Relaxed structures: amorphous SiO2/HfO2 with an oxide layer of 50% Ga and 50% Ra

Each slab has the added oxide between SiO2 below and HfO2 above. Learned potentials melted, quenched and relaxed it. DFT then relaxed only its middle, for up to 12 steps.

A slab (Ga4Hf24O106Ra4Si24), relaxed in r2SCAN:
162
Lattice="10.5 0 0 0 10.5 0 0 0 29" pbc="T T F"
O 6.88 1.986 5.111
O 9.453 3.037 5.101
O 0.9 5.006 5.205
O 8.8 5.603 5.325
O 7.811 8.13 5.346
O 8.746 0.333 5.484
O 3.539 5.602 5.502
O 6.226 5.941 5.604
Si 8.409 1.913 5.687
Si 9.922 4.499 5.721
O 1.839 7.519 5.715
O 4.389 0.881 5.764
O 4.967 3.49 5.81
Si 7.684 6.596 5.948
Si 5.539 1.998 6.034
Si 2.026 5.938 5.968
O 10.185 8.838 6.034
O 2.057 10.131 6.016
Si 4.941 5.082 6.121
Si 8.664 9.329 6.095
Si 1.22 8.806 6.458
Si 3.386 0.126 6.805
O 8.416 2.32 7.258
O 10.035 4.465 7.35
O 3.985 9.291 7.491
O 5.978 1.661 7.58
O 1.813 5.718 7.569
O 7.998 6.759 7.562
O 8.048 9.364 7.615
O 4.933 5.23 7.724
O 3.024 1.074 8.049
O 1.68 3.224 8.147
O 1.264 8.725 8.079
Si 0.859 4.606 8.264
O 5.887 7.891 8.273
Si 7.259 2.281 8.373
Si 7.469 8.053 8.414
Si 4.512 8.521 8.792
Si 2.778 2.361 8.922
O 6.715 3.708 8.943
Si 5.221 4.334 9.03
O 10.247 0.196 9.098
O 4.151 3.145 9.145
O 3.571 7.322 9.355
Si 0.581 9.322 9.409
O 8.022 1.598 9.651
O 0.495 5.017 9.775
O 7.604 8.063 10.025
O 10.08 8.177 9.973
O 4.744 9.474 10.098
Si 9.338 0.877 10.284
O 2.199 1.864 10.302
O 4.983 5.258 10.326
Si 3.906 6.411 10.664
O 1.491 9.665 10.701
Si 8.829 8.551 10.951
O 2.51 5.87 11.25
O 8.757 10.155 11.195
O 10.303 1.735 11.282
Si 1.03 5.173 11.304
Si 1.363 2.188 11.633
O 4.713 7.354 11.739
Si 4.712 8.977 11.652
O 1.27 3.747 11.957
O 10.399 5.773 12.281
Si 1.63 9.321 12.294
O 8.934 7.878 12.395
O 3.266 9.351 12.372
O 1.143 7.832 12.616
O 5.621 9.893 12.575
O 2.374 1.711 12.779
Si 10.238 7.165 13.114
Hf 4.098 0.794 13.214
O 5.298 2.169 13.434
O 0.996 10.244 13.4
Ra 7.439 0.68 14.468
O 10.026 7.157 14.68
O 3.474 0.248 15.011
Ga 1.383 0.083 15.229
Ra 3.426 3.371 15.311
Ra 3.879 7.658 15.483
O 9.864 10.263 15.494
O 1.19 1.712 16.131
Ga 10.116 8.433 16.093
O 5.933 9.399 16.061
O 2.506 5.577 16.152
O 1.488 8.958 16.188
O 5.715 1.814 16.276
Ga 4.762 0.273 16.546
O 8.519 2.474 16.553
Ga 9.823 1.179 16.746
Ra 7.739 5.428 16.728
O 8.605 7.98 17.021
O 3.213 0.23 17.782
O 8.351 0.224 17.85
O 3.228 3.579 17.903
O 5.962 7.271 17.904
Hf 6.99 1.98 18.036
O 6.129 3.797 18.048
O 0.62 7.258 18.009
O 3.2 7.445 17.975
O 0.482 0.33 18.148
O 0.675 3.786 18.062
Hf 2.049 5.515 18.05
Hf 7.069 8.969 18.053
O 5.845 0.209 18.226
Hf 1.925 2.058 18.39
Hf 1.931 8.988 18.385
O 8.822 5.489 19.07
O 8.685 2.192 19.399
Hf 4.725 3.831 19.512
O 3.445 5.495 19.517
Hf 4.703 7.2 19.524
Hf 9.586 0.213 19.608
Hf 9.895 3.836 19.614
Hf 9.825 7.186 19.568
O 8.599 8.866 19.583
Hf 4.476 0.25 19.691
O 3.372 1.951 19.79
O 3.345 9.077 19.836
O 0.681 2.05 20.039
O 5.945 2.023 19.989
O 5.938 8.948 19.989
O 0.624 9.029 19.996
O 5.846 5.534 20.108
O 0.685 5.556 20.059
O 4.773 0.272 21.689
O 10.022 0.269 21.685
O 4.772 3.769 21.689
O 10.021 3.764 21.681
O 4.772 7.269 21.688
O 10.019 7.268 21.681
O 2.052 0.268 21.88
O 7.302 0.274 21.883
O 2.052 3.771 21.877
O 7.3 3.771 21.883
O 2.051 7.269 21.881
O 7.301 7.272 21.888
Hf 0.937 2.018 22.162
Hf 6.186 2.022 22.172
Hf 0.939 5.517 22.163
Hf 6.189 5.521 22.173
Hf 0.939 9.019 22.165
Hf 6.19 9.023 22.171
Hf 3.525 0.269 23.272
Hf 8.776 0.271 23.272
Hf 3.522 3.769 23.272
Hf 8.777 3.769 23.27
Hf 3.525 7.268 23.273
Hf 8.779 7.269 23.273
O 4.822 2.019 23.649
O 10.074 2.02 23.641
O 4.823 5.52 23.648
O 10.075 5.517 23.638
O 4.823 9.018 23.645
O 10.075 9.014 23.641
O 2.38 2.021 23.688
O 7.631 2.022 23.697
O 2.38 5.519 23.694
O 7.633 5.52 23.699
O 2.38 9.02 23.695
O 7.633 9.025 23.698

A slab (Ga4Hf24O106Ra4Si24), relaxed in r2SCAN:
162
Lattice="10.5 0 0 0 10.5 0 0 0 30" pbc="T T F"
O 8.882 0.385 5.288
O 0.942 1.291 5.382
O 3.593 0.827 5.516
O 0.524 9.231 5.511
O 6.196 0.616 5.601
O 0.556 6.672 5.743
Si 10.387 0.167 5.869
O 2.601 3.229 6.024
Si 7.65 1.052 6.134
Si 2.325 1.642 6.125
O 7.774 2.646 6.082
O 9.667 4.363 6.24
O 2.803 8.039 6.247
O 5.389 7.23 6.431
Si 1.197 8.036 6.364
Si 4.857 0.524 6.499
O 7.023 5.058 6.504
O 4.294 5.002 6.835
Si 0.125 5.529 6.809
Si 8.195 3.984 6.861
Si 5.708 5.776 7.092
Si 4.173 8.086 7.108
Si 2.924 4.26 7.239
O 4.696 9.592 7.2
O 10.269 0.291 7.479
O 1.544 5.079 7.469
O 7.701 0.554 7.686
O 2.305 1.253 7.728
O 4.858 1.587 7.757
O 9.619 6.216 7.903
O 0.794 8.129 7.961
O 8.791 8.791 8.383
Si 8.999 10.402 8.389
O 8.339 3.732 8.457
Si 3.509 1.893 8.634
O 3.242 3.494 8.644
O 3.883 7.493 8.602
Si 9.894 7.629 8.639
O 5.988 5.991 8.68
O 9.286 0.367 9.88
O 3.921 1.465 10.105
Si 8.393 4.063 10.066
Si 5.645 5.484 10.221
O 10.243 7.646 10.21
Si 3.883 7.826 10.177
O 4.302 9.357 10.315
O 9.723 4.832 10.628
O 7.136 4.939 10.609
O 8.489 2.659 10.849
O 4.616 4.341 10.837
O 2.393 7.62 10.828
O 5.003 6.853 10.86
Si 3.884 0.198 11.105
Si 8.938 1.152 11.23
Si 0.876 7.8 11.348
O 2.287 0.13 11.35
O 7.737 0.544 12.048
O 10.314 1.087 12.122
Si 10.334 4.972 12.123
O 0.508 6.529 12.308
O 0.614 9.066 12.329
Si 1.099 0.128 12.41
O 4.859 0.307 12.355
Si 4.42 3.704 12.364
O 1.062 4.019 12.466
O 5.904 3.165 12.729
Ga 6.278 1.356 12.766
O 3.407 2.45 12.816
O 3.87 4.873 13.374
O 9.293 5.11 13.383
O 1.693 0.643 13.832
Ga 2.115 4.535 13.91
Si 2.859 1.761 14.247
Ga 10.269 6.577 14.177
O 6.763 1.261 14.508
O 9.297 7.965 14.578
O 1.235 5.804 14.944
O 2.112 3.006 15.007
Ra 6.458 5.019 14.983
O 3.925 1.028 15.233
Ra 9.268 1.59 15.193
O 6.238 8.77 15.399
Hf 5.809 0.126 15.744
Hf 8.275 8.473 16.177
O 7.519 3.26 16.611
O 7.765 6.646 16.621
O 10.357 9.378 16.798
O 7.597 10.381 16.781
Ra 0.533 4.422 17.227
O 5.208 5.884 17.334
Ra 3.724 8.114 17.325
O 10.441 1.498 17.509
O 5.143 0.214 17.735
Si 0.374 10.494 17.802
O 4.949 3.058 18.166
O 2.041 10.439 18.248
Hf 3.646 1.553 18.333
O 8.342 8.414 18.358
Hf 7.051 3.317 18.493
O 8.447 4.899 18.531
O 2.607 6.063 18.52
Hf 6.923 6.538 18.498
O 2.313 3.013 18.584
Ga 4.324 4.891 18.723
Hf 6.937 9.948 18.717
O 5.842 8.253 18.773
O 7.698 1.409 18.925
O 10.265 10.139 19.344
O 6.073 4.96 19.503
O 10.445 6.61 19.464
O 10.337 3.223 19.671
O 3.602 1.192 20.241
Hf 9.37 1.526 20.153
Hf 9.406 8.298 20.172
Hf 9.405 4.973 20.299
Hf 1.94 6.611 20.348
O 3.305 8.4 20.295
O 3.467 4.716 20.43
Hf 1.923 10.045 20.44
Hf 1.8 3.17 20.526
O 7.983 6.699 20.494
O 7.912 9.908 20.538
O 8.011 3.21 20.605
O 0.939 1.305 20.87
O 0.85 8.421 20.896
O 0.94 4.933 21.036
O 5.405 3.061 21.738
O 5.393 6.616 21.733
O 5.414 10.095 21.67
O 8.867 1.31 22.136
O 8.823 4.932 22.232
Hf 4.405 8.335 22.191
O 8.893 8.327 22.191
Hf 4.473 1.333 22.283
O 2.928 2.994 22.285
Hf 4.482 4.848 22.25
O 2.928 6.616 22.256
O 2.923 10.13 22.264
Hf 7.35 3.095 22.549
Hf 7.349 6.599 22.549
Hf 7.35 10.096 22.552
O 6.46 1.346 23.174
O 0.435 3.086 23.206
O 6.461 4.847 23.167
O 0.434 6.592 23.208
O 6.459 8.346 23.176
O 0.433 10.09 23.217
Hf 9.871 1.344 23.922
Hf 9.873 4.845 23.909
Hf 9.872 8.345 23.918
O 3.512 1.342 24.095
Hf 2.185 3.091 24.142
O 3.514 4.846 24.094
Hf 2.186 6.593 24.144
O 3.516 8.345 24.105
Hf 2.187 10.09 24.148
O 8.657 3.094 24.269
O 8.655 6.588 24.264
O 8.655 10.09 24.275
O 1.146 1.345 24.991
O 1.146 4.839 24.982
O 1.145 8.339 24.989

A slab (Ga4Hf24O106Ra4Si24), relaxed in r2SCAN:
162
Lattice="10.5 0 0 0 10.5 0 0 0 29" pbc="T T F"
O 8.595 2.858 5.048
O 0.786 3.398 5.225
O 10.207 0.818 5.313
O 5.875 2.416 5.37
O 2.65 5.409 5.387
O 3.262 2.797 5.523
O 3.583 8.041 5.597
O 1.741 9.798 5.589
Si 10.053 2.413 5.651
O 4.184 0.282 5.809
Si 7.246 3.088 5.95
Si 2.167 3.931 5.928
O 9.866 8.601 6.007
Si 4.482 1.883 6.054
Si 0.245 10.005 6.123
O 7.181 4.684 6.232
O 5.073 6.066 6.161
Si 3.532 6.531 6.201
O 7.477 7.368 6.198
Si 3.209 9.513 6.184
Si 6.567 6.095 6.735
Si 8.673 8.107 7.031
O 10.048 2.59 7.261
O 7.49 2.323 7.359
O 4.572 2.184 7.643
O 2.063 4.099 7.562
O 2.935 6.519 7.721
O 0.291 10.341 7.713
O 3.147 9.309 7.787
O 8.343 9.506 7.826
Si 8.811 2.454 8.281
O 8.938 7.068 8.3
O 6.499 6.269 8.356
Si 2.335 5.307 8.633
Si 9.527 10.202 8.723
O 9.229 1.171 9.114
Si 4.649 1.529 9.122
Si 3.628 9.284 9.331
O 4.827 10.401 9.268
O 0.847 5.593 9.39
Si 7.738 6.802 9.357
O 8.251 3.153 9.693
O 3.552 5.194 9.727
O 5.869 2.266 9.818
O 3.277 1.896 9.888
O 4.021 7.803 9.926
O 9.978 9.434 10.015
O 7.286 8.167 10.133
O 8.606 5.788 10.323
O 2.48 9.716 10.384
Si 7.255 2.161 10.613
Si 10.245 5.901 10.613
O 7.533 0.526 10.754
Si 3.671 6.455 10.782
Si 7.296 9.463 11.189
O 10.385 7.351 11.287
Si 3.048 2.281 11.439
O 1.947 3.449 11.417
Si 10.088 8.893 11.518
O 2.262 6.235 11.569
O 0.065 4.965 11.939
O 5.911 9.487 11.953
Si 2.339 9.902 12.001
O 4.391 2.847 12.084
O 7.049 2.783 12.106
O 4.701 6.456 12.057
Si 1.684 4.827 12.226
O 8.608 9.143 12.173
O 2.552 0.994 12.307
O 0.776 9.582 12.348
Ga 5.008 8.202 12.86
O 3.348 9.039 12.913
Si 5.681 2.877 13.085
O 5.632 4.377 13.714
O 2.41 4.726 13.655
Ga 4.143 5.416 13.771
O 6.308 7.722 14.03
Ra 8.256 5.612 14.114
O 5.638 1.731 14.163
Ra 7.475 10.383 14.736
O 3.962 6.626 15.072
O 10.021 6.776 15.396
Ra 3.508 0.674 15.461
O 10.015 9.892 15.64
Hf 5.582 7.446 15.93
O 1.229 1.818 16.329
O 6.765 5.837 16.311
O 5.357 9.366 16.257
Ga 9.617 8.223 16.37
Ga 10.14 0.941 16.602
O 7.768 8.485 16.652
Ra 1.688 5.664 16.843
O 8.401 1.526 17.027
O 3.129 3.533 17.872
O 0.11 7.962 17.99
O 3.016 0.322 18.115
O 5.698 3.761 18.135
O 5.476 7.335 18.076
O 2.874 7.735 18.057
O 0.4 3.678 18.159
O 0.37 0.357 18.279
O 5.981 0.495 18.307
Hf 6.741 5.561 18.305
Hf 6.734 9.058 18.33
Hf 1.777 2.207 18.365
Hf 7.054 2.273 18.466
O 8.178 4.194 18.571
Hf 1.809 9.242 18.669
O 7.906 7.037 19.035
O 8.418 9.502 19.357
Hf 4.219 3.873 19.628
Hf 9.769 3.83 19.712
O 3.147 5.591 19.744
Hf 4.123 7.313 19.711
Hf 9.636 7.53 19.726
Hf 4.391 0.449 19.753
Hf 9.639 0.456 19.858
O 8.45 2.05 19.87
O 3.171 2.101 19.98
O 5.667 5.624 20.123
O 10.473 5.726 20.113
O 5.659 9.098 20.128
O 0.496 2.142 20.22
O 5.715 2.168 20.198
O 3.126 9.192 20.154
O 0.406 9.173 20.271
O 4.5 0.406 21.871
O 9.75 0.412 21.865
O 4.496 3.91 21.868
O 9.745 3.912 21.866
O 4.498 7.41 21.871
O 9.748 7.404 21.868
O 1.776 0.405 22.067
O 7.027 0.406 22.057
O 1.773 3.906 22.071
O 7.023 3.906 22.059
O 1.775 7.4 22.069
O 7.025 7.407 22.059
Hf 5.91 2.156 22.349
Hf 5.909 5.656 22.348
Hf 0.661 2.156 22.352
Hf 0.659 5.653 22.358
Hf 0.662 9.153 22.352
Hf 5.909 9.157 22.353
Hf 8.497 0.406 23.448
Hf 8.493 3.905 23.45
Hf 3.246 0.404 23.456
Hf 3.248 3.904 23.457
Hf 3.247 7.403 23.458
Hf 8.494 7.405 23.45
O 4.54 2.155 23.822
O 9.788 2.158 23.821
O 4.543 5.656 23.825
O 9.788 5.655 23.83
O 4.54 9.158 23.828
O 9.788 9.159 23.819
O 2.098 2.154 23.883
O 7.346 2.156 23.875
O 2.1 5.653 23.889
O 7.347 5.656 23.874
O 2.098 9.152 23.881
O 7.348 9.157 23.876

A slab (Ga4Hf24O106Ra4Si24), relaxed in r2SCAN:
162
Lattice="10.5 0 0 0 10.5 0 0 0 29" pbc="T T F"
O 2.804 2.815 5.091
O 8.186 3.61 5.072
O 5.684 2.677 5.238
O 4.209 0.537 5.302
O 9.304 6.249 5.328
O 0.268 4.088 5.412
O 7.726 0.898 5.456
O 0.856 7.983 5.513
Si 4.201 2.12 5.664
Si 7.235 2.443 5.746
Si 9.264 4.665 5.745
O 6.186 9.282 5.734
O 3.549 8.567 5.821
O 8.827 8.846 5.755
Si 1.425 3.113 5.982
Si 9.853 7.605 6.065
Si 4.667 9.713 6.122
Si 7.643 9.903 6.147
O 0.707 1.694 6.376
Si 2.077 8.446 6.497
O 1.689 9.894 7.101
O 4.124 2.274 7.269
O 8.797 4.752 7.3
O 7.365 2.613 7.369
O 1.978 3.761 7.368
Si 0.971 0.713 7.659
O 2.145 7.383 7.73
O 10.065 7.369 7.691
O 4.688 10.034 7.711
O 7.71 10.076 7.758
Si 2.926 2.761 8.236
Si 7.881 3.848 8.286
O 10.11 0.345 8.422
O 1.993 1.491 8.666
Si 0.854 7.152 8.694
O 6.523 4.518 8.857
Si 8.687 10.347 8.998
Si 4.839 10.112 9.289
O 0.759 5.792 9.527
O 4.956 1.151 9.607
O 8.847 3.569 9.561
O 3.631 3.152 9.696
O 6.857 6.892 9.676
O 8.653 8.889 9.723
O 0.776 8.361 9.79
O 6.122 9.354 9.864
O 8.132 0.925 10.064
O 3.616 9.491 10.15
Si 6.364 5.45 10.172
Si 7.241 8.316 10.287
O 4.839 5.474 10.692
Si 4.532 2.156 10.831
Si 8.728 3.99 11.124
Si 0.865 5.567 11.125
O 7.402 4.91 11.305
O 2.204 4.755 11.366
Si 0.703 8.601 11.383
Si 7.605 1.414 11.522
O 6.125 2.054 11.487
O 10.027 4.834 11.628
Si 3.771 4.868 11.75
Si 3.334 9.925 11.693
O 3.598 1.077 11.816
O 1.737 9.712 11.846
O 1.116 7.037 11.907
O 7.374 8.222 11.892
O 8.582 2.652 12.014
O 4.21 3.343 12.136
O 9.85 9.034 12.087
O 7.843 0.22 12.609
O 4.114 9.133 12.822
Si 8.383 9.173 12.753
O 3.766 5.885 13.024
Ga 3.334 2.116 13.615
Ga 2.26 6.869 13.636
O 1.537 2.405 13.844
O 6.524 6.111 14.164
O 8.434 8.618 14.247
O 1.105 5.641 14.297
O 1.995 8.455 14.427
O 3.613 3.754 14.74
Ga 1.721 3.988 14.73
O 3.793 0.752 14.772
Ga 6.927 7.779 14.883
Hf 3.857 9.219 14.908
Hf 4.864 5.374 14.953
O 5.815 9.159 15.185
Ra 8.57 4.837 15.547
O 3.956 6.989 15.452
O 5.961 4.26 16.325
O 0.889 3.874 16.35
Ra 1.362 1.014 16.509
Ra 6.247 0.861 16.642
O 7.302 7.09 16.566
Ra 1.227 7.258 16.767
O 3.368 9.477 16.994
O 9.58 2.474 17.825
O 0.173 9.457 17.77
O 9.647 5.681 17.875
O 4.355 2.341 17.987
O 4.515 5.939 18.063
Hf 6.18 7.149 18.134
Hf 0.415 4.023 18.258
Hf 5.565 3.994 18.294
O 5.748 9.178 18.264
O 1.76 5.415 18.821
O 6.992 2.821 18.863
O 6.976 5.454 18.942
O 1.673 2.688 19
Hf 3.731 9.344 18.975
O 7.74 0.371 19.11
O 2.288 7.984 19.318
O 2.319 0.206 19.387
Hf 8.711 2.104 19.526
O 7.562 7.8 19.525
Hf 3.336 2.062 19.645
Hf 8.804 6.078 19.615
Hf 0.587 9.412 19.587
Hf 3.306 6.094 19.678
Hf 6.764 9.548 19.998
O 4.859 0.363 20.134
O 4.303 4.103 20.065
O 9.649 4.119 20.076
O 4.756 7.695 20.108
O 10.075 0.585 20.212
O 10.085 7.631 20.171
O 3.321 2.346 21.783
O 8.572 2.354 21.786
O 3.326 5.852 21.782
O 8.574 5.851 21.787
O 3.324 9.357 21.786
O 8.575 9.351 21.787
O 5.85 2.349 21.98
O 0.6 2.352 21.982
O 0.602 5.85 21.976
O 5.852 5.852 21.983
O 0.602 9.351 21.984
O 5.854 9.351 21.977
Hf 4.735 0.6 22.27
Hf 9.988 0.6 22.27
Hf 4.739 4.1 22.266
Hf 9.986 4.101 22.27
Hf 4.74 7.602 22.268
Hf 9.988 7.6 22.271
Hf 2.073 2.349 23.369
Hf 7.32 2.35 23.37
Hf 2.074 5.849 23.365
Hf 7.324 5.85 23.373
Hf 2.074 9.35 23.372
Hf 7.323 9.351 23.37
O 3.366 0.602 23.746
O 8.615 0.603 23.741
O 3.368 4.1 23.736
O 8.617 4.102 23.745
O 3.368 7.602 23.738
O 8.618 7.6 23.743
O 0.925 0.601 23.798
O 6.174 0.6 23.796
O 0.927 4.103 23.795
O 6.176 4.1 23.795
O 0.927 7.598 23.796
O 6.177 7.604 23.798

A slab (Ga4Hf24O106Ra4Si24), relaxed in r2SCAN:
162
Lattice="10.5 0 0 0 10.5 0 0 0 29" pbc="T T F"
O 7.322 1.73 5.223
O 6.641 9.567 5.302
O 9.236 10.458 5.331
O 0.609 8.67 5.447
O 7.77 4.581 5.54
O 7.495 7.1 5.488
O 1.306 0.767 5.691
Si 7.697 0.242 5.775
O 10.034 6.24 5.754
O 2.22 6.694 5.948
O 4.83 7.526 5.89
Si 6.352 8.117 6.034
Si 0.179 10.134 5.986
Si 7.357 3.101 6.129
Si 8.454 5.959 6.13
O 3.028 2.708 6.161
Si 0.727 7.261 6.248
O 4.219 4.967 6.25
Si 3.73 6.478 6.514
O 5.844 3.1 6.746
Si 1.938 1.7 6.863
Si 4.263 3.494 6.917
O 8.655 2.882 7.058
O 7.672 0.173 7.409
O 6.643 8.289 7.617
O 0.143 10.117 7.616
O 0.671 2.4 7.664
O 8.443 6.073 7.764
O 0.541 7.594 7.848
O 2.887 0.908 7.949
O 3.634 6.554 8.112
Si 9.725 2.888 8.245
Si 7.491 9.409 8.418
O 3.903 3.24 8.509
Si 0.024 8.908 8.697
O 10.012 4.357 8.88
O 8.922 8.783 8.892
Si 3.63 1.746 9.113
Si 9.037 5.599 9.162
O 5.026 0.994 9.263
O 9.25 2.082 9.624
Si 3.451 6.387 9.668
O 6.807 9.736 9.812
O 0.867 9.367 10.007
O 2.728 5 10.135
O 7.727 5.277 10.078
O 9.967 6.55 10.093
O 2.472 7.48 10.323
O 4.908 6.459 10.399
Si 5.682 0.167 10.471
O 2.78 1.754 10.473
Si 1.571 8.494 11.19
O 4.597 9.672 11.15
Si 9.362 2.176 11.283
O 6.183 1.171 11.56
O 0.469 2.205 11.633
Si 2.411 4.933 11.714
Si 7.826 4.993 11.664
Si 10.241 6.49 11.699
O 8.531 3.548 11.825
Si 2.061 2.037 11.897
Si 5.038 6.283 12.002
O 0.297 7.946 12.043
O 0.917 5.431 12.066
O 8.779 1.032 12.213
O 6.351 5.338 12.345
O 2.547 3.505 12.394
O 8.84 6.066 12.396
O 2.545 8.972 12.385
O 3.611 5.696 12.526
Si 4.17 9.105 12.59
O 5.086 7.714 12.768
Ga 7.145 0.912 13.074
O 2.618 1.14 13.1
O 5.925 1.966 14.021
O 4.436 9.868 13.973
Ga 4.263 1.247 14.197
O 7.425 10.064 14.268
O 1.239 7.24 14.835
Ra 2.126 4.707 15.168
Ra 1.489 9.962 15.197
Ra 6.844 3.939 15.369
Ra 6.503 7.765 15.405
Ga 8.448 0.056 15.673
O 3.593 1.863 15.749
Ga 10.229 7.176 15.726
O 9.156 1.711 15.849
O 4.611 5.539 15.916
O 9.144 5.719 15.873
O 9.431 8.91 15.896
O 7.842 10.361 17.439
O 2.885 3.846 17.603
O 2.673 10.445 17.585
O 5.194 0.16 17.721
O 5.428 3.525 17.663
O 0.151 3.736 17.674
O 8.11 3.744 17.654
O 0.122 7.221 17.673
O 2.888 7.268 17.683
O 10.467 0.2 17.788
Hf 4.008 1.948 17.764
O 8.081 7.237 17.751
O 5.404 7.425 17.765
Hf 9.4 2.069 17.882
Hf 4.151 5.53 17.866
Hf 9.254 5.44 17.999
Hf 9.257 8.931 18.123
Hf 3.968 8.961 18.234
Hf 1.407 0.206 19.235
Hf 6.624 0.2 19.192
O 7.869 1.847 19.24
O 2.593 1.929 19.24
Hf 6.7 3.63 19.23
Hf 1.523 3.742 19.209
Hf 1.495 7.167 19.252
Hf 6.732 7.206 19.29
O 7.834 5.425 19.473
O 2.611 5.481 19.458
O 5.347 5.443 19.582
O 0.074 5.479 19.646
O 7.829 9.001 19.568
O 5.331 1.927 19.665
O 0.104 1.989 19.659
O 0.073 8.921 19.69
O 2.579 8.945 19.654
O 5.311 8.991 19.753
O 1.221 0.202 21.365
O 6.47 0.202 21.355
O 1.22 3.7 21.362
O 6.468 3.705 21.355
O 1.221 7.206 21.361
O 6.469 7.201 21.353
O 3.942 0.206 21.547
O 3.939 3.703 21.547
O 9.192 7.206 21.549
O 9.195 0.203 21.555
O 9.194 3.704 21.555
O 3.943 7.203 21.555
Hf 5.059 1.955 21.834
Hf 10.31 1.954 21.846
Hf 5.056 5.452 21.836
Hf 10.306 5.456 21.84
Hf 5.059 8.955 21.834
Hf 10.311 8.953 21.845
Hf 2.477 0.202 22.946
Hf 7.722 0.202 22.941
Hf 2.472 3.701 22.944
Hf 7.72 3.703 22.941
Hf 2.472 7.203 22.945
Hf 7.72 7.202 22.94
O 1.178 1.954 23.322
O 6.426 1.956 23.308
O 1.175 5.457 23.313
O 6.422 5.454 23.312
O 1.181 8.952 23.32
O 6.427 8.954 23.309
O 3.622 1.953 23.363
O 8.867 1.953 23.367
O 3.617 5.449 23.365
O 8.865 5.456 23.364
O 3.623 8.956 23.364
O 8.869 8.951 23.368

A slab (Ga4Hf24O106Ra4Si24), relaxed in r2SCAN:
162
Lattice="10.5 0 0 0 10.5 0 0 0 29" pbc="T T F"
O 2.17 0.05 5.136
O 9.89 1.242 5.096
O 4.675 0.869 5.162
O 7.197 1.579 5.339
O 4.207 8.718 5.498
O 5.341 3.475 5.617
Si 0.76 0.581 5.789
Si 3.661 10.243 5.766
Si 5.706 1.906 5.881
O 4.379 6.017 5.875
O 2.787 3.875 5.978
Si 8.631 1.666 6.089
Si 4.265 4.461 6.33
Si 4.683 7.5 6.488
O 0.191 9.733 6.496
O 0.354 4.46 6.646
O 1.183 1.843 6.714
O 8.65 3.185 6.678
O 6.298 7.531 6.75
Si 1.56 3.396 6.925
O 8.454 5.859 7.053
O 8.646 0.603 7.331
Si 9.352 4.511 7.282
O 3.704 10.429 7.391
O 5.608 1.663 7.498
Si 7.62 7.162 7.637
O 8.622 8.437 7.634
Si 9.533 9.768 7.638
O 3.813 7.754 7.844
O 4.452 4.374 7.955
Si 4.726 0.668 8.421
O 2.054 3.38 8.471
O 9.582 4.357 8.878
O 6.88 6.461 8.871
O 10.277 9.962 9.037
Si 3.272 4.31 9.078
O 5.582 9.95 9.127
O 2.818 5.837 9.297
Si 3.328 7.372 9.317
O 3.861 1.338 9.63
O 1.928 8.044 9.853
O 4.534 7.753 10.3
Si 9.631 4.992 10.407
O 3.775 3.875 10.541
Si 6.829 6.434 10.451
Si 0.203 10.233 10.539
Si 5.555 9.185 10.629
O 1.726 0.2 10.781
O 0.297 6.114 10.831
O 8.308 5.832 10.884
O 6.804 7.985 10.907
Si 3.281 0.627 10.979
O 5.808 5.422 11.141
Si 1.067 7.554 11.143
O 9.812 0.913 11.163
O 9.698 3.653 11.318
O 10.454 8.8 11.348
O 4.175 9.862 11.375
O 6.637 10.264 11.402
Si 4.539 4.634 11.767
Si 9.337 2.223 11.994
O 3.235 1.585 12.305
O 7.757 2.007 12.264
O 1.9 7.703 12.536
Si 6.963 0.627 12.691
O 5.102 3.445 12.705
O 3.6 5.551 12.682
Ga 3.601 7.304 13.175
Ra 8.188 7.595 13.232
Si 4.424 2.122 13.309
O 10.155 2.173 13.391
O 5.327 7.909 13.355
O 5.581 1.007 13.453
O 7.869 10.312 13.773
Ra 1.133 10.386 14.107
O 3.825 2.312 14.781
Ga 9.589 2.871 14.955
O 3.496 7.607 15.21
Ga 5.393 7.597 15.18
O 7.973 3.642 15.405
O 5.982 5.884 15.408
O 9.633 8.911 15.385
O 8.95 6.298 15.52
O 0.56 3.581 15.744
Hf 8.08 10.084 15.809
O 9.219 1.347 16.046
O 2.823 10.376 16.029
O 6.624 8.664 16.051
O 6.484 1.094 16.179
Ra 3.525 4.688 16.322
Hf 4.438 1.066 16.36
Ga 10.139 7.375 16.403
Hf 7.486 5.453 16.559
Hf 7.695 2.378 17.039
O 1.216 8.154 17.038
O 0.84 5.731 17.132
Hf 3.161 8.668 17.068
Si 0.268 4.225 17.201
O 3.934 2.375 17.588
O 6.371 3.874 17.563
O 9.145 4.19 17.608
O 4.645 7.328 17.69
O 4.746 9.965 17.693
O 8.039 10.115 17.906
O 7.101 6.744 18.159
O 9.574 7.239 18.2
Hf 6.321 8.699 18.348
O 0.787 3.333 18.445
Hf 1.046 7.074 18.926
O 7.951 2.257 19.06
O 2.635 8.389 19.099
O 2.518 5.781 19.156
Ra 2.744 1.206 19.609
Hf 6.216 3.531 19.599
Hf 9.577 3.453 19.643
Hf 4.082 6.864 19.643
Hf 9.115 10.169 19.71
Hf 8.472 6.67 19.756
O 7.868 4.742 19.937
O 7.796 8.651 19.937
O 10.257 1.504 20.125
O 5.19 5.196 20.114
O 10.323 5.482 20.074
O 5.267 8.497 20.067
O 0.004 8.804 20.069
O 5.348 1.889 20.177
O 3.898 3.442 21.78
O 9.149 3.435 21.776
O 9.142 6.945 21.777
O 3.891 6.951 21.785
O 3.889 10.449 21.781
O 9.139 10.446 21.775
O 1.176 3.443 21.969
O 6.425 3.444 21.969
O 1.169 6.945 21.976
O 6.417 6.946 21.978
O 1.167 10.446 21.976
O 6.416 10.444 21.977
Hf 0.054 1.695 22.261
Hf 5.304 1.696 22.264
Hf 0.06 5.191 22.26
Hf 5.309 5.193 22.265
Hf 0.054 8.696 22.262
Hf 5.302 8.697 22.27
Hf 2.641 3.443 23.363
Hf 7.893 3.44 23.36
Hf 2.64 6.945 23.366
Hf 7.892 6.943 23.362
Hf 2.637 10.446 23.366
Hf 7.89 10.444 23.362
O 3.933 1.696 23.738
O 9.183 1.69 23.735
O 3.936 5.194 23.734
O 9.187 5.19 23.728
O 3.931 8.701 23.742
O 9.183 8.695 23.732
O 1.49 1.699 23.791
O 6.742 1.697 23.79
O 1.496 5.193 23.789
O 6.748 5.191 23.79
O 1.49 8.696 23.789
O 6.743 8.694 23.792
